Relaxed structures: In0.25Al0.125Ga0.625As/Al0.0625Ga0.9375As0.75Sb0.25 on GaAs(001)

Each layer is strained to the substrate's lattice, and an alloy is one quasirandom cell.

A superlattice of the two layers (Al6As43Ga35In7Sb5), relaxed in r2SCAN:
96
Lattice="7.9917 0 0 0 7.9917 0 0 0 35.2118" pbc="T T T"
Ga 0.027 4.027 0.639
Al 3.967 4.035 0.699
In 0.007 7.977 0.726
In 3.985 7.954 0.75
As 6.017 4.099 2.051
As 1.97 4.002 2.159
As 6.001 7.888 2.327
As 1.987 0.003 2.394
Al 1.967 2.058 3.693
In 6.021 2.074 3.682
Ga 1.972 5.938 3.698
Ga 6.026 5.916 3.697
As 3.9 2.112 5.144
As 4.001 5.879 5.068
As 0.09 2.007 5.247
As 0.002 5.968 5.175
Ga 0.01 4.003 6.629
Ga 3.983 4.012 6.619
Ga 0.011 7.972 6.637
In 3.987 7.974 6.608
As 1.998 4.01 8.035
As 5.991 3.997 8.022
As 6.08 0.001 8.149
As 1.912 7.985 8.164
Ga 6.01 2.047 9.509
Ga 1.982 2.052 9.502
Ga 1.982 5.946 9.497
Ga 6.012 5.948 9.504
As 0.005 2.112 10.943
As 3.991 2.096 10.907
As 0.016 5.883 10.919
As 3.982 5.897 10.88
Al 3.977 4.014 12.424
In 0.04 7.98 12.43
In 3.956 7.977 12.418
Ga 0.015 4.014 12.469
As 5.978 4.08 13.84
As 2.012 3.988 13.927
As 5.99 7.891 13.974
As 2.002 0.005 14.115
Al 1.999 2.039 15.448
In 5.988 2.014 15.418
Ga 2 5.947 15.436
Ga 5.99 5.966 15.407
As 7.978 5.983 16.845
As 0.084 1.995 16.944
As 4.007 5.984 16.858
As 3.909 1.998 16.954
Ga 4.053 4.015 18.3
Ga 7.933 4.015 18.287
Al 0.02 7.962 18.322
Ga 3.968 7.966 18.341
As 5.998 4 19.747
As 5.998 7.979 19.719
Sb 1.992 4.025 19.841
As 1.984 7.961 19.811
Ga 6.003 1.985 21.144
Ga 5.991 6 21.167
Ga 1.987 1.904 21.303
Ga 1.996 6.09 21.369
As 4.051 1.979 22.614
As 7.935 1.976 22.662
As 4.059 6.011 22.679
As 7.923 6.014 22.682
Ga 4.08 3.966 24.046
Ga 4.099 0.029 24.066
Ga 7.88 0.002 24.108
Ga 7.895 3.992 24.079
Sb 2.013 0.018 25.597
As 5.97 0.022 25.587
Sb 2.011 3.974 25.602
As 5.97 3.972 25.585
Ga 5.927 6.008 26.964
Ga 5.985 1.978 27.05
Ga 2.11 5.995 27.182
Ga 1.995 1.993 27.256
As 4.054 1.975 28.571
As 7.924 1.956 28.576
As 4.084 6.026 28.576
Sb 7.945 6.023 28.583
Ga 4.114 3.995 29.935
Ga 7.863 3.893 30.02
Ga 4.039 0.014 30.066
Al 7.968 0.103 30.168
Sb 2.016 3.97 31.432
As 2.029 0.041 31.521
As 5.965 3.976 31.512
As 5.977 0.029 31.585
Ga 5.987 5.971 32.944
Ga 2.001 6.053 32.943
Ga 2.035 1.957 33.038
Ga 5.961 2.032 33
As 0.011 5.94 34.341
As 7.988 2.068 34.391
As 3.98 5.918 34.36
As 4.005 2.074 34.466
